Relaxed point defects in K2Cu2TiS4 (P42/mcm)

Each is one defect in a periodic cell, named by the atoms that it adds and removes. Nearby atoms may have rearranged, and its site needn't be the most stable one. Unless it was free, the lattice is the bulk crystal's, which may come from another functional.

Cu in place of one S atom (Cu17K16S31Ti8, charge +1), relaxed in r2SCAN:
72
Lattice="11.0639 0 0 0 11.0639 0 0 0 12.8646" pbc="T T T"
K 6.95 6.949 0.027
S 9.637 1.3 1.872
S 1.295 9.639 1.873
S 6.84 4.186 1.964
S 4.19 6.841 1.963
S 9.778 6.816 1.959
S 6.818 9.781 1.957
S 4.074 1.384 2.09
S 1.387 4.077 2.087
Ti 0.02 0.025 3.027
Cu 1.971 1.97 3.082
Cu 10.789 2.783 3.203
Cu 8.295 5.527 3.215
Cu 5.535 8.294 3.212
Cu 2.788 10.78 3.191
Ti 5.51 0.01 3.283
Cu 8.294 -0.001 3.264
Cu 5.555 2.773 3.297
Ti 0.011 5.51 3.282
Ti 5.531 5.53 3.25
Cu 2.773 5.556 3.295
Cu 11.06 8.295 3.265
S 9.692 4.206 4.542
S 6.876 6.873 4.497
S 4.207 9.688 4.539
S 9.874 9.877 4.534
S 6.86 1.314 4.553
S 4.211 4.212 4.571
S 1.315 6.861 4.552
K 4.132 1.439 6.507
K 9.574 1.463 6.483
K 1.439 4.131 6.505
K 6.955 4.116 6.487
K 4.115 6.955 6.488
K 9.609 6.987 6.476
K 1.463 9.575 6.482
K 6.988 9.608 6.474
S 1.317 1.316 8.291
S 6.85 1.326 8.396
S 4.198 4.197 8.404
S 9.729 4.21 8.374
S 1.325 6.848 8.396
S 6.853 6.851 8.393
S 4.21 9.729 8.373
S 9.717 9.715 8.356
Cu 2.755 0.002 9.615
Cu 0.002 2.754 9.616
Ti 11.055 11.053 9.604
Cu 5.522 2.758 9.683
Cu 2.759 5.52 9.682
Ti 5.527 5.526 9.684
Cu 8.289 5.522 9.669
Ti 11.055 5.522 9.673
Cu 5.523 8.287 9.666
Cu 11.039 8.283 9.652
Cu 8.285 11.037 9.651
Ti 5.523 11.054 9.673
S 4.18 1.313 10.948
S 9.738 1.314 10.895
S 1.314 4.179 10.948
S 1.316 9.737 10.894
S 6.855 4.196 10.96
S 9.726 6.848 10.953
S 4.196 6.855 10.959
S 6.849 9.724 10.951
K 1.404 1.404 12.713
K 6.929 1.445 12.84
K 9.605 4.087 12.834
K 1.444 6.928 12.844
K 4.087 9.604 12.83
K 9.588 9.589 12.79
K 4.097 4.097 12.863

Cu in place of one S atom (Cu17K16S31Ti8, charge +3), relaxed in r2SCAN:
72
Lattice="11.0639 0 0 0 11.0639 0 0 0 12.8646" pbc="T T T"
S 9.684 1.212 1.902
S 6.85 4.187 1.935
S 4.178 6.849 1.935
S 1.213 9.693 1.899
S 4.073 1.297 1.996
S 1.285 4.063 2.008
S 9.773 6.832 2.004
S 6.829 9.765 2.007
Cu 3.086 3.086 2.95
Cu 2.893 10.648 2.946
Cu 10.619 2.898 2.956
Ti 0.021 0.024 3.171
Ti 5.523 5.527 3.199
Cu 8.293 5.501 3.22
Cu 5.486 8.295 3.221
Ti 5.523 0.004 3.305
Cu 5.658 2.785 3.307
Ti 0.002 5.524 3.313
Cu 2.783 5.657 3.313
Cu 11.042 8.314 3.281
Cu 8.313 11.031 3.285
S 9.697 4.169 4.546
S 6.841 6.848 4.47
S 4.157 9.709 4.538
S 6.874 1.312 4.553
S 4.194 4.194 4.59
S 1.314 6.875 4.558
S 9.876 9.871 4.579
K 6.973 4.119 6.542
K 4.121 6.974 6.543
K 9.593 6.963 6.542
K 6.965 9.593 6.541
K 4.17 1.441 6.616
K 9.497 1.481 6.637
K 1.445 4.166 6.614
K 1.483 9.496 6.637
S 1.314 1.31 8.269
S 6.857 1.324 8.409
S 4.205 4.2 8.382
S 9.733 4.213 8.387
S 1.328 6.85 8.41
S 6.869 6.864 8.377
S 4.218 9.726 8.386
S 9.716 9.71 8.367
Cu 2.755 0.011 9.611
Cu 0.015 2.749 9.613
Ti 11.059 11.054 9.608
Cu 5.522 2.763 9.671
Cu 2.768 5.515 9.672
Ti 5.538 5.533 9.654
Cu 8.297 5.544 9.663
Ti 11.06 5.524 9.686
Cu 5.55 8.292 9.663
Cu 11.045 8.288 9.665
Cu 8.294 11.039 9.665
Ti 5.53 11.055 9.682
S 4.177 1.324 10.934
S 9.749 1.319 10.904
S 1.327 4.173 10.938
S 6.862 4.203 10.933
S 4.207 6.858 10.932
S 1.324 9.744 10.903
S 9.731 6.856 10.959
S 6.86 9.728 10.96
K 1.432 1.431 12.707
K 4.129 4.126 12.701
K 9.579 4.11 12.713
K 4.114 9.576 12.712
K 9.582 9.58 12.73
K 6.931 1.439 12.783
K 1.441 6.929 12.783
K 6.96 6.959 12.824

Cu in place of one S atom (Cu17K16S31Ti8, charge -1), relaxed in r2SCAN:
72
Lattice="11.0639 0 0 0 11.0639 0 0 0 12.8646" pbc="T T T"
K 1.412 1.412 0.049
K 6.979 1.408 0.043
K 4.062 4.061 0.041
K 9.623 4.07 0.038
K 1.409 6.977 0.045
K 6.962 6.962 0.023
K 4.071 9.621 0.037
K 9.668 9.668 0.02
S 9.701 1.325 1.814
S 1.325 9.701 1.814
S 6.815 4.188 1.943
S 4.188 6.815 1.943
S 9.685 6.887 1.911
S 6.887 9.685 1.911
S 4.153 1.238 1.997
S 1.238 4.15 1.999
Cu 8.344 0.008 3.159
Ti 0.099 0.099 3.187
Cu 5.487 2.717 3.21
Cu 2.716 5.486 3.21
Ti 5.486 5.487 3.247
Cu 8.248 5.564 3.212
Ti 10.997 5.563 3.215
Cu 5.563 8.248 3.212
Cu 0.009 8.344 3.161
Ti 5.563 10.997 3.213
Cu 10.88 2.763 3.356
Cu 2.764 10.885 3.354
Cu 1.545 1.548 4.404
S 6.879 1.307 4.472
S 4.141 4.141 4.512
S 9.655 4.282 4.533
S 6.816 6.815 4.532
S 1.309 6.879 4.472
S 4.281 9.656 4.531
S 9.818 9.817 4.496
K 4.168 1.379 6.432
K 9.636 1.467 6.361
K 6.958 4.075 6.418
K 1.379 4.167 6.433
K 4.075 6.958 6.419
K 9.634 7.011 6.393
K 1.468 9.636 6.36
K 7.012 9.631 6.391
S 1.343 1.341 8.294
S 9.74 9.737 8.334
S 6.864 1.333 8.366
S 4.208 4.206 8.375
S 9.735 4.223 8.366
S 1.334 6.862 8.368
S 6.857 6.856 8.365
S 4.222 9.733 8.366
Ti 0.014 0.013 9.595
Cu 2.776 0.023 9.61
Cu 0.024 2.774 9.608
Cu 0 8.309 9.628
Cu 8.311 11.061 9.627
Ti 5.543 0 9.653
Cu 5.537 2.767 9.656
Ti 0.002 5.542 9.655
Cu 2.769 5.534 9.656
Ti 5.534 5.532 9.66
Cu 8.299 5.543 9.653
Cu 5.543 8.298 9.653
S 4.208 1.326 10.934
S 9.758 1.337 10.877
S 1.326 4.206 10.933
S 6.863 4.208 10.94
S 4.209 6.86 10.94
S 9.742 6.874 10.928
S 6.875 9.74 10.927
S 1.338 9.758 10.878

Cu in place of one S atom (Cu17K16S31Ti8, charge +2, atomic moments summing to 0.7 μB), relaxed in r2SCAN:
72
Lattice="11.0639 0 0 0 11.0639 0 0 0 12.8646" pbc="T T T"
S 9.633 1.277 1.901
S 6.846 4.192 1.939
S 4.19 6.845 1.938
S 1.278 9.638 1.901
S 4.087 1.311 1.987
S 1.305 4.082 1.993
S 9.766 6.811 1.99
S 6.811 9.763 1.99
Cu 10.685 2.885 2.995
Cu 3.09 3.09 2.951
Cu 2.882 10.702 2.99
Ti 11.008 11.01 3.1
Ti 5.525 5.526 3.214
Cu 8.291 5.499 3.228
Cu 5.495 8.291 3.228
Ti 5.514 0.006 3.299
Cu 5.649 2.785 3.302
Ti 0.006 5.514 3.303
Cu 2.785 5.648 3.304
Cu 11.047 8.266 3.292
Cu 8.265 11.041 3.293
S 6.842 6.844 4.487
S 4.172 9.713 4.544
S 6.853 1.318 4.566
S 4.194 4.194 4.602
S 9.709 4.177 4.55
S 1.32 6.853 4.568
S 9.803 9.801 4.573
K 9.541 1.452 6.546
K 6.987 4.111 6.527
K 4.113 6.986 6.528
K 9.6 6.982 6.509
K 1.453 9.54 6.545
K 6.983 9.6 6.506
K 4.161 1.423 6.58
K 1.426 4.16 6.579
S 1.317 1.314 8.281
S 6.865 1.323 8.403
S 4.206 4.202 8.381
S 9.735 4.215 8.384
S 1.327 6.86 8.404
S 6.87 6.866 8.375
S 4.218 9.732 8.384
S 9.722 9.718 8.377
Cu 2.759 0.013 9.616
Cu 0.015 2.755 9.618
Ti -0.001 11.059 9.618
Cu 5.531 2.764 9.666
Cu 2.769 5.525 9.666
Ti 5.54 5.536 9.652
Cu 8.3 5.546 9.661
Ti 11.063 5.53 9.679
Cu 5.55 8.296 9.661
Cu 11.049 8.293 9.67
Cu 8.297 11.044 9.669
Ti 5.533 11.059 9.679
S 4.186 1.327 10.936
S 9.75 1.324 10.907
S 1.329 4.184 10.937
S 6.864 4.208 10.934
S 4.21 6.861 10.934
S 1.329 9.747 10.907
S 9.735 6.855 10.96
S 6.858 9.732 10.96
K 4.127 4.126 12.723
K 1.414 1.413 12.756
K 6.941 1.433 12.815
K 9.588 4.092 12.756
K 1.435 6.939 12.817
K 6.97 6.969 12.841
K 4.094 9.588 12.755
K 9.598 9.597 12.782

Cu in place of one Ti atom (Cu17K16S32Ti7, charge -3), relaxed in r2SCAN:
72
Lattice="11.0639 0 0 0 11.0639 0 0 0 12.8646" pbc="T T T"
K 4.063 4.062 0.038
K 7.004 7.003 0.037
K 7.028 1.397 0.088
K 9.668 4.039 0.089
K 1.4 7.029 0.09
K 4.037 9.666 0.09
K 1.317 1.315 0.266
K 9.754 9.752 0.266
S 9.658 1.406 1.842
S 1.406 9.661 1.848
S 4.222 1.338 1.927
S 1.34 4.217 1.928
S 6.851 4.218 1.922
S 4.222 6.846 1.924
S 9.73 6.846 1.927
S 6.848 9.726 1.924
Cu 0.001 0.009 3.196
Cu 2.714 0.019 3.217
Ti 5.537 0 3.214
Cu 0.006 2.714 3.215
Cu 5.539 2.767 3.217
Ti 0.004 5.533 3.216
Cu 2.771 5.533 3.218
Ti 5.536 5.531 3.226
Cu 8.301 5.531 3.217
Cu 5.536 8.296 3.217
Cu 11.057 8.356 3.217
Cu 8.358 11.06 3.217
S 6.856 1.335 4.501
S 4.212 4.207 4.51
S 9.732 4.208 4.498
S 1.341 6.853 4.5
S 6.859 6.854 4.511
S 4.212 9.729 4.495
S 1.406 1.408 4.585
S 9.656 9.656 4.583
K 9.754 1.311 6.158
K 1.316 9.749 6.151
K 4.042 1.399 6.343
K 1.404 4.038 6.345
K 9.666 7.023 6.344
K 7.027 9.661 6.344
K 7.009 4.056 6.394
K 4.06 7.006 6.394
S 1.333 1.334 8.372
S 6.858 1.331 8.363
S 4.207 4.207 8.362
S 9.734 4.208 8.363
S 1.33 6.861 8.365
S 6.859 6.858 8.361
S 4.205 9.735 8.364
S 9.731 9.733 8.373
Ti 0.001 0.001 9.644
Cu 2.769 0.004 9.644
Ti 5.533 0 9.647
Cu 8.297 0.003 9.645
Cu 0 2.769 9.644
Cu 5.532 2.765 9.647
Ti 0.001 5.533 9.647
Cu 2.766 5.534 9.647
Ti 5.534 5.532 9.647
Cu 8.301 5.534 9.648
Cu 5.533 8.3 9.647
Cu 11.062 8.298 9.645
S 4.209 1.328 10.933
S 9.736 1.331 10.919
S 1.329 4.208 10.931
S 6.857 4.209 10.935
S 4.211 6.855 10.935
S 9.738 6.857 10.934
S 1.33 9.736 10.918
S 6.859 9.737 10.931

Cu in place of one Ti atom (Cu17K16S32Ti7, charge -2, atomic moments summing to 0.8 μB), relaxed in r2SCAN:
72
Lattice="11.0639 0 0 0 11.0639 0 0 0 12.8646" pbc="T T T"
K 4.065 4.064 0.019
K 7.002 7.001 0.018
K 7.019 1.409 0.057
K 9.658 4.047 0.058
K 1.412 7.019 0.057
K 4.047 9.655 0.057
K 1.328 1.326 0.205
K 9.741 9.739 0.205
S 4.214 1.336 1.929
S 9.668 1.398 1.879
S 1.339 4.211 1.929
S 6.851 4.218 1.928
S 4.22 6.849 1.929
S 9.732 6.853 1.928
S 1.397 9.668 1.879
S 6.855 9.729 1.927
Cu -0.001 0.003 3.215
Cu 2.714 0.035 3.215
Ti 5.535 0 3.21
Cu 0.036 2.713 3.215
Cu 5.538 2.769 3.219
Ti 0.003 5.532 3.21
Cu 2.772 5.533 3.219
Ti 5.536 5.532 3.225
Cu 8.3 5.532 3.219
Cu 5.536 8.297 3.22
Cu 11.032 8.351 3.216
Cu 8.353 11.031 3.216
S 6.855 1.329 4.495
S 4.209 4.205 4.509
S 9.738 4.211 4.494
S 1.332 6.852 4.494
S 6.862 6.858 4.51
S 4.214 9.735 4.493
S 1.34 1.338 4.568
S 9.727 9.726 4.567
K 9.701 1.364 6.24
K 1.367 9.699 6.238
K 4.052 1.403 6.377
K 1.406 4.05 6.378
K 7.002 4.063 6.409
K 4.064 7.001 6.409
K 9.663 7.013 6.377
K 7.016 9.66 6.378
S 1.332 1.334 8.363
S 6.858 1.33 8.36
S 4.206 4.206 8.358
S 9.735 4.208 8.361
S 1.329 6.859 8.361
S 6.86 6.86 8.358
S 4.206 9.736 8.361
S 9.732 9.734 8.364
Ti 0.001 0.001 9.634
Cu 2.769 0.006 9.641
Ti 5.534 0.001 9.647
Cu 8.298 0.001 9.641
Cu 0.002 2.768 9.641
Cu 5.531 2.765 9.646
Ti 0.002 5.533 9.647
Cu 2.766 5.531 9.645
Ti 5.534 5.532 9.642
Cu 8.302 5.537 9.646
Cu 5.536 8.301 9.645
Cu 11.061 8.298 9.641
S 4.207 1.328 10.932
S 9.739 1.327 10.913
S 1.328 4.206 10.932
S 6.857 4.21 10.932
S 4.211 6.856 10.932
S 9.739 6.86 10.933
S 1.328 9.739 10.912
S 6.861 9.739 10.931

Ti in place of one S atom (Cu16K16S31Ti9, charge +2, atomic moments summing to 1.5 μB), relaxed in r2SCAN:
72
Lattice="11.0639 0 0 0 11.0639 0 0 0 12.8646" pbc="T T T"
S 4.176 1.318 1.941
S 9.682 1.308 1.881
S 1.319 4.179 1.94
S 6.827 4.181 1.945
S 4.179 6.83 1.946
S 1.305 9.684 1.882
S 9.715 6.855 2.006
S 6.854 9.717 2.007
Ti 0.047 0.05 3.086
Cu 5.582 2.719 3.218
Cu 10.925 2.741 3.22
Ti 5.483 5.486 3.202
Cu 8.258 5.496 3.238
Cu 2.719 5.583 3.22
Cu 5.496 8.259 3.238
Cu 2.742 10.924 3.218
Cu 8.323 0.001 3.264
Ti 2.516 2.518 3.285
Ti 11.019 5.544 3.287
Cu 11.062 8.325 3.264
Ti 5.543 11.02 3.288
S 6.858 1.308 4.533
S 4.062 4.062 4.476
S 9.707 4.171 4.517
S 6.774 6.775 4.526
S 1.307 6.86 4.533
S 4.171 9.708 4.518
S 9.883 9.885 4.562
K 9.581 1.449 6.519
K 6.983 4.065 6.54
K 4.064 6.982 6.543
K 9.6 6.989 6.501
K 1.448 9.581 6.517
K 6.99 9.6 6.5
K 4.133 1.381 6.62
K 1.382 4.131 6.618
S 1.311 1.308 8.321
S 6.85 1.303 8.398
S 4.193 4.189 8.369
S 9.711 4.202 8.39
S 1.305 6.847 8.399
S 6.852 6.848 8.376
S 4.205 9.709 8.39
S 9.707 9.705 8.361
Cu 11.045 2.741 9.634
Cu 2.744 11.042 9.634
Ti 11.042 11.039 9.616
Cu 5.51 2.743 9.66
Cu 2.746 5.505 9.659
Ti 5.521 5.517 9.655
Cu 8.277 5.529 9.668
Ti 11.04 5.518 9.682
Cu 5.534 8.274 9.668
Cu 11.018 8.274 9.655
Ti 5.521 11.038 9.682
Cu 8.278 11.017 9.655
S 4.176 1.304 10.943
S 9.721 1.298 10.907
S 1.306 4.174 10.942
S 6.845 4.185 10.936
S 4.188 6.842 10.935
S 1.3 9.717 10.906
S 9.711 6.844 10.963
S 6.847 9.71 10.963
K 1.383 1.383 12.692
K 4.105 4.105 12.72
K 6.984 1.409 12.797
K 9.588 4.077 12.8
K 1.409 6.983 12.797
K 6.961 6.961 12.827
K 4.077 9.588 12.798
K 9.6 9.599 12.811

Ti in place of one S atom (Cu16K16S31Ti9, charge +4), loosely relaxed in r2SCAN:
72
Lattice="11.0639 0 0 0 11.0639 0 0 0 12.8646" pbc="T T T"
S 4.099 1.341 1.947
S 9.698 1.319 1.919
S 1.356 4.156 1.892
S 1.255 9.711 1.888
S 6.814 4.159 1.99
S 4.19 6.826 1.966
S 9.71 6.855 2.042
S 6.862 9.737 2.048
Cu 2.865 10.724 3.03
Ti 0.051 0.091 3.125
Ti 2.62 2.692 3.107
Cu 10.953 2.76 3.22
Ti 5.48 5.48 3.222
Cu 2.717 5.589 3.218
Cu 5.518 8.255 3.242
Cu 8.332 0.021 3.29
Cu 5.546 2.714 3.254
Cu 8.254 5.488 3.252
Ti 11.021 5.552 3.297
Cu 11.038 8.342 3.292
Ti 5.553 11.025 3.316
S 6.847 1.329 4.537
S 3.975 4.009 4.488
S 9.726 4.16 4.507
S 6.767 6.76 4.531
S 1.32 6.869 4.509
S 4.172 9.698 4.517
S 9.904 9.928 4.578
K 9.553 1.457 6.606
K 7.007 4.063 6.61
K 4.06 6.999 6.612
K 9.592 6.986 6.551
K 1.445 9.54 6.615
K 6.995 9.59 6.561
K 4.145 1.379 6.708
K 1.36 4.141 6.686
S 1.309 1.308 8.322
S 6.847 1.304 8.409
S 4.188 4.184 8.358
S 9.707 4.201 8.403
S 1.301 6.839 8.403
S 6.855 6.85 8.374
S 4.205 9.709 8.398
S 9.703 9.701 8.365
Cu 11.041 2.739 9.638
Ti 5.518 5.517 9.64
Cu 2.744 11.043 9.635
Ti 11.038 11.036 9.617
Cu 5.503 2.744 9.661
Cu 2.741 5.494 9.654
Cu 8.274 5.533 9.67
Ti 11.036 5.517 9.691
Cu 5.539 8.272 9.663
Cu 11.015 8.272 9.652
Ti 5.522 11.037 9.689
Cu 8.275 11.015 9.655
S 9.713 1.295 10.905
S 6.84 4.188 10.927
S 4.184 6.84 10.917
S 1.299 9.712 10.901
S 4.175 1.304 10.953
S 1.304 4.171 10.951
S 9.708 6.848 10.965
S 6.849 9.705 10.964
K 1.369 1.372 12.596
K 4.131 4.129 12.631
K 6.996 1.418 12.739
K 9.55 4.073 12.729
K 1.415 7 12.726
K 4.077 9.546 12.694
K 6.967 6.96 12.789
K 9.587 9.593 12.755

Ti in place of one S atom (Cu16K16S31Ti9, charge -2), relaxed in r2SCAN:
72
Lattice="11.0639 0 0 0 11.0639 0 0 0 12.8646" pbc="T T T"
K 6.973 1.389 0.069
K 9.599 4.074 0.062
K 6.939 6.938 0.103
K 1.392 6.972 0.068
K 4.073 9.597 0.06
K 9.614 9.616 0.083
S 1.304 9.72 1.837
S 4.111 1.314 1.894
S 9.729 1.318 1.857
S 1.318 4.119 1.882
S 6.832 4.142 1.905
S 4.144 6.837 1.902
S 9.726 6.836 1.956
S 6.845 9.725 1.959
Cu 8.344 0.028 3.219
Ti 0.164 0.159 3.215
Ti 2.571 2.585 3.233
Cu 5.493 2.724 3.209
Ti 5.424 5.427 3.199
Cu 2.724 5.492 3.211
Cu 8.248 5.486 3.215
Cu 5.486 8.248 3.216
Cu 0.027 8.339 3.212
Ti 11.044 5.488 3.269
Ti 5.495 11.043 3.267
Cu 2.691 11.032 3.43
Cu 11.035 2.678 3.505
S 6.849 1.321 4.523
S 6.759 6.759 4.528
S 1.323 6.851 4.518
S 4.173 9.652 4.545
S 4.05 4.06 4.596
S 9.645 4.183 4.559
S 9.882 9.878 4.557
K 9.58 1.465 6.404
K 6.924 4.081 6.424
K 4.079 6.926 6.422
K 9.604 6.968 6.365
K 1.467 9.584 6.394
K 6.966 9.6 6.369
K 4.114 1.36 6.483
K 1.359 4.12 6.482
S 1.316 1.312 8.298
S 9.71 9.714 8.347
S 6.849 1.31 8.376
S 4.198 4.191 8.372
S 9.708 4.204 8.377
S 1.317 6.848 8.379
S 6.85 6.849 8.36
S 4.212 9.708 8.376
Cu 11.06 2.75 9.618
Cu 11.029 8.281 9.645
Ti 11.048 11.048 9.605
Cu 2.754 11.054 9.617
Cu 5.517 2.748 9.664
Cu 2.753 5.505 9.661
Ti 5.524 5.521 9.669
Cu 8.282 5.544 9.669
Ti 11.046 5.522 9.666
Cu 5.547 8.281 9.669
Ti 5.524 11.044 9.671
Cu 8.281 11.033 9.654
S 4.182 1.309 10.947
S 9.732 1.309 10.899
S 1.309 4.178 10.946
S 6.858 4.19 10.949
S 4.192 6.855 10.946
S 1.31 9.729 10.894
S 9.724 6.85 10.962
S 6.852 9.724 10.967
K 1.361 1.362 12.807
K 4.098 4.104 12.807

Ti in place of one S atom (Cu16K16S31Ti9, charge +3, atomic moments summing to 2.1 μB), relaxed in r2SCAN:
72
Lattice="11.0639 0 0 0 11.0639 0 0 0 12.8646" pbc="T T T"
S 4.168 1.303 1.939
S 9.704 1.266 1.888
S 1.303 4.167 1.939
S 1.266 9.704 1.888
S 6.822 4.173 1.95
S 4.173 6.822 1.951
S 9.718 6.877 2.037
S 6.877 9.716 2.038
Cu 10.779 2.841 3.052
Cu 2.841 10.78 3.053
Ti 0.096 0.096 3.156
Cu 5.581 2.711 3.224
Ti 5.474 5.474 3.203
Cu 8.253 5.498 3.235
Cu 2.711 5.58 3.224
Cu 5.5 8.252 3.237
Ti 2.517 2.516 3.255
Ti 11.019 5.561 3.307
Cu 11.062 8.346 3.294
Ti 5.561 11.018 3.306
Cu 8.346 11.06 3.294
S 6.867 1.316 4.538
S 4.028 4.026 4.464
S 9.7 4.173 4.52
S 6.764 6.762 4.523
S 1.318 6.866 4.539
S 4.174 9.699 4.52
S 9.929 9.928 4.589
K 9.589 6.986 6.541
K 6.985 9.59 6.54
K 9.531 1.468 6.595
K 6.973 4.072 6.565
K 4.072 6.973 6.566
K 1.468 9.531 6.595
K 4.155 1.389 6.66
K 1.39 4.155 6.659
S 1.309 1.308 8.302
S 6.848 1.307 8.409
S 4.19 4.189 8.372
S 9.71 4.207 8.393
S 1.307 6.847 8.409
S 6.851 6.85 8.38
S 4.208 9.71 8.394
S 9.705 9.704 8.363
Cu 11.05 2.743 9.626
Cu 2.744 11.05 9.626
Ti 11.043 11.042 9.611
Cu 5.507 2.747 9.667
Cu 2.747 5.506 9.666
Ti 5.52 5.518 9.655
Cu 8.276 5.533 9.67
Ti 11.039 5.52 9.689
Cu 5.535 8.274 9.67
Cu 11.018 8.277 9.659
Ti 5.521 11.039 9.69
Cu 8.278 11.017 9.659
S 4.172 1.307 10.944
S 9.723 1.303 10.9
S 1.307 4.172 10.944
S 6.844 4.188 10.937
S 4.189 6.843 10.936
S 1.304 9.721 10.9
S 9.709 6.849 10.965
S 6.85 9.709 10.965
K 1.386 1.385 12.629
K 4.109 4.109 12.693
K 9.568 4.092 12.744
K 4.092 9.567 12.744
K 6.981 1.414 12.761
K 1.414 6.98 12.761
K 6.958 6.958 12.816
K 9.595 9.595 12.774

Ti in place of one S atom (Cu16K16S31Ti9, charge +1, atomic moments summing to 0.9 μB), loosely relaxed in r2SCAN:
72
Lattice="11.0639 0 0 0 11.0639 0 0 0 12.8646" pbc="T T T"
K 9.621 9.619 0.014
S 9.697 1.317 1.86
S 6.813 4.177 1.94
S 4.175 6.816 1.939
S 1.316 9.698 1.86
S 4.158 1.314 1.954
S 1.312 4.163 1.951
S 9.714 6.859 1.985
S 6.859 9.715 1.985
Ti 0.129 0.13 3.146
Cu 8.345 0.013 3.235
Cu 5.565 2.715 3.216
Ti 5.472 5.476 3.208
Cu 8.251 5.506 3.226
Cu 2.713 5.568 3.214
Cu 0.011 8.345 3.233
Cu 5.503 8.252 3.224
Ti 2.451 2.458 3.326
Cu 10.948 2.721 3.327
Ti 11.012 5.539 3.277
Cu 2.72 10.956 3.324
Ti 5.538 11.014 3.276
S 6.863 1.301 4.524
S 4.054 4.057 4.476
S 9.674 4.208 4.524
S 6.771 6.774 4.521
S 1.299 6.864 4.524
S 4.204 9.677 4.522
S 9.899 9.899 4.551
K 9.603 1.459 6.461
K 6.974 4.059 6.508
K 4.06 6.974 6.51
K 9.605 7 6.467
K 1.46 9.602 6.459
K 7.001 9.604 6.464
K 4.118 1.365 6.561
K 1.367 4.115 6.559
S 1.312 1.308 8.319
S 6.847 1.302 8.39
S 4.193 4.189 8.365
S 9.711 4.202 8.387
S 1.305 6.843 8.39
S 6.848 6.845 8.374
S 4.206 9.708 8.387
S 9.709 9.707 8.354
Cu 11.047 2.742 9.632
Cu 2.745 11.043 9.632
Ti 11.043 11.039 9.61
Cu 5.509 2.741 9.657
Cu 2.744 5.503 9.656
Ti 5.519 5.515 9.655
Cu 8.276 5.527 9.669
Ti 11.041 5.517 9.677
Cu 5.532 8.273 9.668
Cu 11.019 8.273 9.65
Ti 5.521 11.038 9.677
Cu 8.278 11.017 9.651
S 4.178 1.302 10.942
S 9.723 1.297 10.901
S 1.305 4.175 10.942
S 6.841 4.185 10.938
S 4.188 6.838 10.936
S 1.3 9.719 10.899
S 9.715 6.842 10.961
S 6.846 9.712 10.961
K 1.377 1.375 12.741
K 6.995 1.396 12.84
K 4.093 4.091 12.751
K 9.594 4.064 12.845
K 1.398 6.994 12.84
K 4.065 9.593 12.844
K 6.967 6.966 12.853

Ti in place of one Cu atom (Cu15K16S32Ti9, charge +3), loosely relaxed in r2SCAN:
72
Lattice="11.0639 0 0 0 11.0639 0 0 0 12.8646" pbc="T T T"
S 4.19 1.327 1.931
S 6.876 4.2 1.931
S 9.736 6.907 1.919
S 1.338 9.691 1.924
S 9.764 1.341 1.968
S 1.303 4.192 1.961
S 4.181 6.855 1.959
S 6.891 9.741 1.957
Cu 8.303 5.559 3.146
Ti 5.536 0.006 3.213
Ti 0.008 2.765 3.211
Cu 5.534 2.762 3.209
Ti 5.532 5.52 3.216
Ti 11.062 5.683 3.216
Cu 0.007 8.297 3.211
Cu 5.542 8.295 3.211
Ti 0.005 10.91 3.217
Cu 2.762 11.048 3.169
Cu 2.759 5.551 3.269
Cu 8.312 11.051 3.264
S 1.309 1.341 4.465
S 6.883 1.335 4.488
S 4.183 4.191 4.488
S 9.757 4.184 4.457
S 6.884 6.842 4.482
S 1.336 6.903 4.506
S 4.19 9.745 4.479
S 9.734 9.688 4.504
K 4.142 1.434 6.491
K 6.923 4.093 6.491
K 4.135 6.981 6.476
K 6.931 9.616 6.477
K 9.56 1.401 6.594
K 1.502 4.129 6.592
K 9.583 6.999 6.553
K 1.477 9.596 6.553
S 1.328 1.332 8.359
S 6.863 1.333 8.378
S 4.197 4.198 8.38
S 9.734 4.202 8.357
S 1.336 6.863 8.374
S 6.859 6.868 8.367
S 4.204 9.727 8.373
S 9.728 9.733 8.372
Cu 2.767 0.001 9.63
Cu 0.001 2.768 9.644
Cu 5.53 2.766 9.646
Ti 5.532 5.537 9.64
Cu 8.295 5.533 9.634
Ti 11.062 5.537 9.642
Cu 0.002 8.297 9.642
Cu 5.533 8.297 9.649
Ti -0.001 11.059 9.642
Ti 5.533 11.06 9.645
Cu 8.297 0.001 9.659
Cu 2.767 5.53 9.658
S 4.201 1.331 10.91
S 9.742 1.329 10.934
S 1.324 4.203 10.932
S 6.86 4.204 10.911
S 4.205 6.865 10.92
S 9.732 6.861 10.919
S 1.332 9.734 10.917
S 6.859 9.733 10.924
K 1.505 1.4 12.69
K 9.559 4.132 12.691
K 1.475 6.998 12.739
K 9.588 9.597 12.737
K 6.925 1.436 12.799
K 4.142 4.099 12.803
K 6.927 6.981 12.815
K 4.136 9.616 12.815
